Relaxed surfaces of PtHgCs2 (P-3m1)

Miller indices refer to the conventional cell with roughly a = 5.9 Å, c = 5.4 Å. A slab's termination, or an adsorbate's site, needn't be the most stable one. Unless it was free, the lattice is the bulk crystal's, which may come from another functional.

A (10-10) slab (6 Cs, 3 Hg and 3 Pt atoms), relaxed in r2SCAN:
12
Lattice="5.3153 0 0 0 5.9645 0 0 0 30.1545" pbc="T T F"
Cs 4.736 0 8.184
Hg 2.546 2.982 9.797
Pt 5.205 2.982 9.973
Cs 1.123 0 11.705
Cs 4.243 2.982 13.343
Pt 0 0 15.077
Hg 2.658 0 15.077
Cs 1.073 2.982 16.812
Cs 4.192 0 18.449
Pt 0.11 2.982 20.182
Hg 2.77 2.982 20.358
Cs 0.579 0 21.97

A (21-30) slab (14 Cs, 7 Hg and 7 Pt atoms), relaxed in r2SCAN with the first 10 atoms held:
28
Lattice="5.3153 0 0 0 15.7806 0 0 0 29.3957" pbc="T T F"
Pt 0 6.763 12.745
Hg 2.658 6.763 12.745
Cs 1.012 3.382 13.396
Cs 4.303 0 14.047
Pt 0 12.399 14.698
Hg 2.658 12.399 14.698
Cs 1.012 9.018 15.349
Cs 4.303 5.636 15.999
Pt 0 2.254 16.65
Hg 2.658 2.254 16.65
Cs 5.004 14.809 8.197
Hg 2.875 11.599 9.033
Pt 0.215 11.538 9.211
Cs 0.907 8.311 9.363
Cs 4.518 4.299 10.061
Hg 2.509 1.135 10.707
Pt 5.168 1.122 10.867
Cs 1.161 13.614 11.638
Cs 4.229 10.175 12.202
Cs 1.086 14.624 17.194
Cs 4.154 11.184 17.757
Pt 0.147 7.895 18.529
Hg 2.806 7.883 18.689
Cs 0.798 4.718 19.335
Cs 4.408 0.707 20.032
Pt 5.1 13.26 20.185
Hg 2.44 13.199 20.363
Cs 0.311 9.989 21.199

A (11-20) slab (10 Cs, 5 Hg and 5 Pt atoms), relaxed in r2SCAN:
20
Lattice="5.3153 0 0 0 10.3309 0 0 0 28.309" pbc="T T F"
Cs 4.803 3.136 8.015
Cs 0.513 7.195 8.015
Hg 2.658 0 8.516
Pt 0 0 8.655
Hg 2.658 5.165 10.817
Pt 0 5.165 11
Cs 1.072 1.788 11.358
Cs 4.243 8.543 11.358
Pt 0 0 14.155
Hg 2.658 0 14.155
Cs 4.126 3.539 14.155
Cs 1.189 6.792 14.155
Cs 1.072 1.788 16.951
Cs 4.243 8.543 16.951
Pt 0 5.165 17.309
Hg 2.658 5.165 17.492
Pt 0 0 19.655
Hg 2.658 0 19.793
Cs 4.803 3.136 20.294
Cs 0.513 7.195 20.294

A (02-21) slab (28 Cs, 14 Hg and 14 Pt atoms), relaxed in r2SCAN:
56
Lattice="11.929 0 0 -2.9823 11.8191 0 0 0 32.641" pbc="T T F"
Cs 3.002 6.048 8.079
Cs 8.946 6.054 8.097
Hg -0.006 2.469 8.288
Pt 5.97 4.771 9.526
Pt 0.013 4.88 9.472
Cs 8.95 10.835 10.217
Cs 2.982 10.808 10.278
Cs 3.098 2.888 10.424
Cs 8.838 2.896 10.447
Hg 5.956 7.264 10.408
Hg 0.018 7.372 10.378
Pt 0.019 9.63 11.723
Pt 5.943 9.555 11.714
Hg 8.944 0.105 12.843
Cs 0.01 4.194 12.826
Cs 2.968 7.836 12.819
Cs 8.959 7.88 12.81
Hg 2.989 0.165 12.873
Cs 5.96 4.309 12.925
Pt 8.947 2.496 13.981
Pt 2.986 2.554 14.008
Cs -0.005 0.88 15.068
Cs 5.97 0.881 15.057
Hg 2.969 4.923 15.201
Hg 8.964 4.878 15.152
Cs 0.011 9.008 15.249
Cs 5.953 9.013 15.249
Pt 2.983 7.327 16.343
Pt 8.946 7.282 16.298
Cs -0.011 5.6 17.392
Cs 5.976 5.595 17.392
Hg 8.96 9.685 17.44
Hg 2.965 9.73 17.489
Cs 2.987 1.909 17.573
Cs 8.941 1.908 17.584
Pt -0.003 0.235 18.633
Pt 5.964 0.294 18.66
Cs 5.969 10.299 19.716
Hg -0.007 2.624 19.768
Hg 5.967 2.684 19.798
Cs 2.97 6.729 19.831
Cs 8.961 6.773 19.822
Cs -0.01 10.414 19.815
Pt -0.019 4.978 20.918
Pt 5.987 5.053 20.927
Hg 5.973 7.345 22.233
Cs 3.091 11.712 22.194
Cs 8.831 11.72 22.217
Hg -0.018 7.237 22.263
Cs 2.979 3.774 22.424
Cs 8.947 3.8 22.363
Pt 5.959 9.837 23.115
Pt -0.013 9.729 23.169
Hg 2.988 0.321 24.353
Cs 2.983 8.554 24.544
Cs 8.927 8.56 24.562
